Relaxed structures: AgGaP2S6

In AgGaP2S6, a fraction x of the S atoms was replaced by Se. Every composition used one cell of 10 atoms with 6 of these sites, and the atoms and the lattice relaxed.

AgGaP2S6 (C2), relaxed in rev-vdW-DF2 (VASP):
{"group": "C2", "cell": {"a": 6.056, "b": 10.499, "c": 6.746, "beta": 106.93}, "sites": [["Ag", "2a", 0, 0.9983, 0], ["Ga", "2a", 0, 0.6635, 0], ["P", "4c", 0.0562, 0.3313, 0.1732], ["S", "4c", 0.2204, 0.5019, 0.2584], ["S", "4c", 0.2306, 0.6764, 0.7453], ["S", "4c", 0.2438, 0.315, 0.7458]]}

AgGaP2S6 (C2), relaxed in r2SCAN+D3(BJ) (VASP):
{"group": "C2", "cell": {"a": 6.029, "b": 10.451, "c": 6.743, "beta": 106.82}, "sites": [["Ag", "2a", 0, 0.9981, 0], ["Ga", "2a", 0, 0.6634, 0], ["P", "4c", 0.0555, 0.3313, 0.1712], ["S", "4c", 0.2174, 0.5012, 0.2549], ["S", "4c", 0.2317, 0.678, 0.7483], ["S", "4c", 0.2423, 0.3143, 0.7486]]}

AgGaP2SeS5 (P1), relaxed in rev-vdW-DF2 (VASP):
10
Lattice="3.0244 -5.327 -0.0116 3.0498 5.3416 0.0304 -1.9699 0.0211 6.4735" pbc="T T T"
Ga 3.039 1.766 0.037
P 3.014 -1.842 1.139
S 1.034 -1.951 1.635
S 1.112 1.844 1.64
Se 3.947 0.072 1.782
S 3.032 -1.976 4.843
S 0.266 0.046 4.825
S 2.958 1.97 4.845
P 1.057 -1.765 5.373
Ag 4.095 0.006 6.344

AgGaP2SeS5 (P1), relaxed in r2SCAN+D3(BJ) (VASP):
10
Lattice="3.0114 -5.3013 -0.0105 3.0352 5.315 0.0262 -1.9643 0.0181 6.4744" pbc="T T T"
Ga 3.024 1.757 0.041
P 3 -1.831 1.123
S 1.042 -1.945 1.616
S 1.103 1.854 1.623
Se 3.915 0.057 1.756
S 0.277 0.034 4.844
S 3.001 -1.979 4.863
S 2.941 1.97 4.865
P 1.05 -1.761 5.385
Ag 4.078 0.004 6.335

AgGaP2Se4S2 (C2), relaxed in HSE06+D3 (VASP):
{"group": "C2", "cell": {"a": 6.241, "b": 10.887, "c": 7.086, "beta": 106.35}, "sites": [["Ag", "2a", 0, 0.9966, 0], ["Ga", "2a", 0, 0.6643, 0], ["P", "4c", 0.0583, 0.3272, 0.1628], ["S", "4c", 0.237, 0.6808, 0.7623], ["Se", "4c", 0.2205, 0.5052, 0.2522], ["Se", "4c", 0.2486, 0.3119, 0.7465]]}

AgGaP2Se4S2 (C2), relaxed in rev-vdW-DF2 (VASP):
{"group": "C2", "cell": {"a": 6.268, "b": 10.922, "c": 6.953, "beta": 106.86}, "sites": [["Ag", "2a", 0, 0.9971, 0], ["Ga", "2a", 0, 0.664, 0], ["P", "4c", 0.0609, 0.3267, 0.1693], ["S", "4c", 0.2358, 0.6771, 0.7545], ["Se", "4c", 0.2291, 0.5068, 0.2618], ["Se", "4c", 0.2494, 0.8143, 0.262]]}

AgGaP2Se5S (P1), relaxed in HSE06+D3 (VASP):
10
Lattice="3.1209 -5.4579 -0.0171 3.1842 5.4944 0.029 -2.0532 0.0156 6.8324" pbc="T T T"
Ga 3.152 1.814 0.02
Ag 0.012 -0.023 0.088
P 3.171 -1.873 1.094
S 1.191 1.999 1.624
Se 1.074 -2.063 1.714
Se 3.997 0.061 1.733
Se 3.19 -1.988 5.129
Se 0.207 0.099 5.124
Se 3.07 1.947 5.141
P 1.085 -1.818 5.709

AgGaP2Se5S (P1), relaxed in rev-vdW-DF2 (VASP):
10
Lattice="3.134 -5.4798 -0.0207 3.1979 5.5166 0.0266 -2.0682 0.017 6.6888" pbc="T T T"
Ga 3.165 1.822 0.038
Ag 0.013 -0.025 0.057
P 3.187 -1.883 1.107
S 1.178 1.963 1.64
Se 1.049 -2.033 1.738
Se 4.059 0.072 1.76
Se 3.231 -1.981 4.963
Se 0.174 0.125 4.955
Se 3.068 1.918 4.976
P 1.084 -1.824 5.539

AgGaP2Se6 (C2), relaxed in HSE06+D3 (VASP):
{"group": "C2", "cell": {"a": 6.364, "b": 11.031, "c": 7.172, "beta": 106.39}, "sites": [["Ag", "2a", 0, 0.9982, 0], ["Ga", "2a", 0, 0.6638, 0], ["P", "4c", 0.0511, 0.3312, 0.1614], ["Se", "4c", 0.2166, 0.5047, 0.2505], ["Se", "4c", 0.2301, 0.675, 0.7521], ["Se", "4c", 0.2485, 0.8136, 0.2476]]}

AgGaP2Se6 (C2), relaxed in rev-vdW-DF2 (VASP):
{"group": "C2", "cell": {"a": 6.389, "b": 11.082, "c": 7.036, "beta": 106.84}, "sites": [["Ag", "2a", 0, 0.998, 0], ["Ga", "2a", 0, 0.6639, 0], ["P", "4c", 0.0533, 0.3314, 0.1679], ["Se", "4c", 0.2258, 0.5062, 0.2601], ["Se", "4c", 0.2281, 0.6711, 0.7443], ["Se", "4c", 0.2462, 0.8159, 0.2565]]}
